Relaxed surfaces of Pd4CdSi3 (Pmn21)

Miller indices refer to the conventional cell with roughly a = 6.9 Å, b = 6.4 Å, c = 5.7 Å. A slab's termination, or an adsorbate's site, needn't be the most stable one. Unless it was free, the lattice is the bulk crystal's, which may come from another functional.

A (210) slab (8 Cd, 32 Pd and 24 Si atoms), relaxed in r2SCAN with the first 28 atoms held:
64
Lattice="5.8158 0 0 0 14.6313 0 0 0 25.1624" pbc="T T F"
Si 4.038 1.824 10.234
Cd 4.743 12.975 10.283
Pd 2.976 6.83 10.87
Pd 0.014 10.642 10.926
Pd 0.014 3.308 10.961
Pd 2.766 14.521 11.059
Pd 5.674 7.426 11.17
Pd 2.922 4.007 11.268
Pd 2.922 11.305 11.303
Pd 0.068 0.486 11.358
Cd 1.835 8.972 11.946
Si 1.13 5.491 11.995
Si 1.882 1.973 12.105
Si 1.13 12.775 12.059
Si 4.038 0.383 13.104
Si 4.79 11.185 13.057
Cd 4.743 4.186 13.216
Si 4.038 7.667 13.167
Pd 2.976 12.672 13.804
Pd 0.014 1.853 13.859
Pd 0.014 9.151 13.895
Pd 2.766 5.732 13.993
Pd 5.674 13.269 14.104
Pd 2.922 2.517 14.237
Pd 2.922 9.85 14.201
Pd 0.068 6.328 14.292
Cd 1.835 0.183 14.88
Si 1.13 11.334 14.929
Cd 4.777 7.23 7.011
Si 4.842 14.177 7.589
Si 4.126 3.403 7.775
Si 4.034 10.572 7.793
Pd 0.073 12.058 8.019
Pd 0.032 4.992 8.071
Pd 3.004 0.952 8.17
Pd 2.972 12.738 8.171
Pd 5.636 1.65 8.285
Pd 2.849 8.571 8.337
Pd 3.071 5.544 8.35
Pd 0.048 9.216 8.554
Cd 1.784 3.248 8.892
Si 1.166 14.279 8.939
Si 1.151 6.952 9.021
Si 1.855 10.738 9.105
Si 4.789 5.379 10.16
Si 4.062 9.136 10.312
Si 1.154 4.022 14.85
Si 1.881 7.779 15.003
Si 4.763 2.42 16.057
Si 4.059 6.207 16.142
Si 4.074 13.511 16.223
Cd 4.692 9.91 16.27
Pd 2.956 3.942 16.609
Pd 5.757 4.587 16.825
Pd 0.163 7.614 16.812
Pd 2.728 11.508 16.878
Pd 0.064 0.421 16.991
Pd 0.096 12.207 16.993
Pd 2.981 1.1 17.143
Pd 2.94 8.166 17.091
Si 1.127 2.586 17.369
Si 1.218 9.755 17.387
Si 1.934 13.613 17.573
Cd 1.869 5.928 18.151

A (110) slab (6 Cd, 24 Pd and 18 Si atoms), relaxed in r2SCAN with the first 16 atoms held:
48
Lattice="5.8158 0 0 0 9.2655 0 0 0 27.7657" pbc="T T F"
Pd 2.922 3.753 11.823
Si 1.882 1.558 11.973
Pd 2.976 6.556 12.339
Si 4.038 8.999 12.417
Pd 5.674 7.027 12.812
Si 1.13 4.93 12.982
Pd 0.014 0.888 13.599
Cd 4.743 3.305 13.728
Cd 1.835 8.247 14.038
Pd 2.922 1.398 14.167
Si 4.038 6.622 14.783
Pd 2.766 4.526 14.953
Si 1.13 2.553 15.349
Pd 0.068 4.997 15.426
Si 4.79 0.729 15.793
Pd 0.014 7.8 15.943
Si 1.919 6.348 7.34
Si 3.88 5.117 7.542
Pd 2.84 1.387 8.151
Cd 4.247 8.233 8.168
Pd 1.199 8.319 8.44
Si 0.47 1.265 8.5
Pd 4.929 3.178 8.465
Pd 5.796 5.852 8.799
Cd 1.822 3.757 9.021
Pd 2.969 6.178 9.652
Si 3.942 1.972 10.275
Pd 2.843 9.084 10.499
Si 1.025 7.231 10.679
Pd 0.044 0.338 10.806
Si 4.832 5.432 11.106
Pd 0.053 3.214 11.26
Pd 2.961 8.338 16.506
Si 1.924 6.12 16.659
Pd 2.952 1.948 16.96
Si 3.933 4.321 17.087
Pd 5.751 2.469 17.267
Si 1.034 0.314 17.491
Pd 0.061 5.374 18.114
Cd 4.73 7.795 18.744
Pd 2.888 5.7 18.966
Si 3.378 1.022 19.266
Pd 4.107 3.233 19.326
Pd 2.021 8.375 19.301
Pd 5.748 0.899 19.615
Cd 1.339 3.319 19.598
Si 0.972 6.435 20.223
Si 4.827 5.204 20.426

A (100) slab (4 Cd, 16 Pd and 12 Si atoms), relaxed in r2SCAN with the first 16 atoms held:
32
Lattice="5.8158 0 0 0 6.5377 0 0 0 25.9055" pbc="T T F"
Si 4.038 1.235 10.473
Pd 0.014 2.888 10.489
Pd 2.922 3.65 10.528
Si 1.13 5.303 10.544
Pd 5.674 0.124 12.15
Cd 1.835 1.853 12.15
Si 4.79 4.33 12.15
Pd 2.976 5.994 12.15
Si 4.038 1.235 13.827
Pd 0.014 2.888 13.811
Pd 2.922 3.65 13.772
Si 1.13 5.303 13.756
Pd 0.068 0.544 15.433
Si 1.882 2.208 15.433
Cd 4.743 4.684 15.433
Pd 2.766 6.414 15.433
Pd 2.933 3.373 7.152
Pd 0.209 2.797 7.333
Si 4.141 1.368 7.515
Si 1.253 5.028 7.577
Cd 4.677 4.601 8.689
Pd 2.798 6.393 8.823
Si 1.896 2.15 8.898
Pd 0.096 0.459 8.955
Si 4.039 1.312 17.014
Si 1.169 5.248 17.115
Pd 0.096 2.909 17.157
Pd 2.972 3.565 17.19
Pd 2.979 6.135 18.339
Pd 5.736 0.262 18.4
Si 4.819 4.638 18.453
Cd 1.894 1.969 19.137

A (100) slab (8 Cd, 32 Pd and 24 Si atoms), relaxed in r2SCAN with the first 24 atoms held:
64
Lattice="5.8158 0 0 0 13.0754 0 0 0 27.5827" pbc="T T F"
Pd 5.674 0.124 12.15
Cd 1.835 1.853 12.15
Si 4.79 4.33 12.15
Pd 2.976 5.994 12.15
Pd 5.674 6.661 12.15
Cd 1.835 8.391 12.15
Si 4.79 10.868 12.15
Pd 2.976 12.532 12.15
Si 4.038 1.235 13.827
Pd 0.014 2.888 13.811
Pd 2.922 3.65 13.772
Si 1.13 5.303 13.756
Si 4.038 7.773 13.827
Pd 0.014 9.425 13.811
Pd 2.922 10.188 13.772
Si 1.13 11.84 13.756
Pd 0.068 0.544 15.433
Si 1.882 2.208 15.433
Cd 4.743 4.684 15.433
Pd 2.766 6.414 15.433
Pd 0.068 7.081 15.433
Si 1.882 8.745 15.433
Cd 4.743 11.222 15.433
Pd 2.766 12.952 15.433
Cd 4.653 12.002 7.138
Pd 0.003 9.397 7.55
Pd 2.925 10.01 7.45
Si 4.005 7.918 7.737
Si 1.146 11.306 8.31
Cd 4.758 4.5 8.497
Si 1.819 8.508 8.893
Pd 2.897 12.796 9.017
Pd 5.802 6.974 9.127
Pd 0.129 0.353 9.205
Si 1.951 1.906 9.181
Pd 2.852 6.325 9.173
Pd 0.048 2.928 10.408
Pd 2.992 3.652 10.449
Pd 0.045 9.542 10.401
Si 4.081 1.264 10.456
Si 1.098 5.226 10.528
Pd 3.047 10.137 10.469
Si 4.07 7.848 10.621
Si 1.155 11.732 10.723
Si 4.063 1.343 16.859
Si 1.162 5.227 16.962
Pd 0.139 2.938 17.113
Si 4.006 7.85 17.055
Pd 0.084 9.424 17.133
Si 1.173 11.811 17.127
Pd 2.953 3.533 17.181
Pd 2.956 10.147 17.175
Pd 5.759 6.751 18.41
Si 4.859 11.169 18.402
Pd 3.037 12.723 18.378
Pd 2.894 6.102 18.455
Pd 5.805 0.279 18.565
Si 4.727 4.567 18.689
Cd 1.85 8.575 19.086
Si 4.054 1.769 19.273
Si 1.098 5.158 19.846
Pd 2.911 3.678 20.033
Pd 0.017 3.065 20.132
Cd 1.745 1.073 20.444
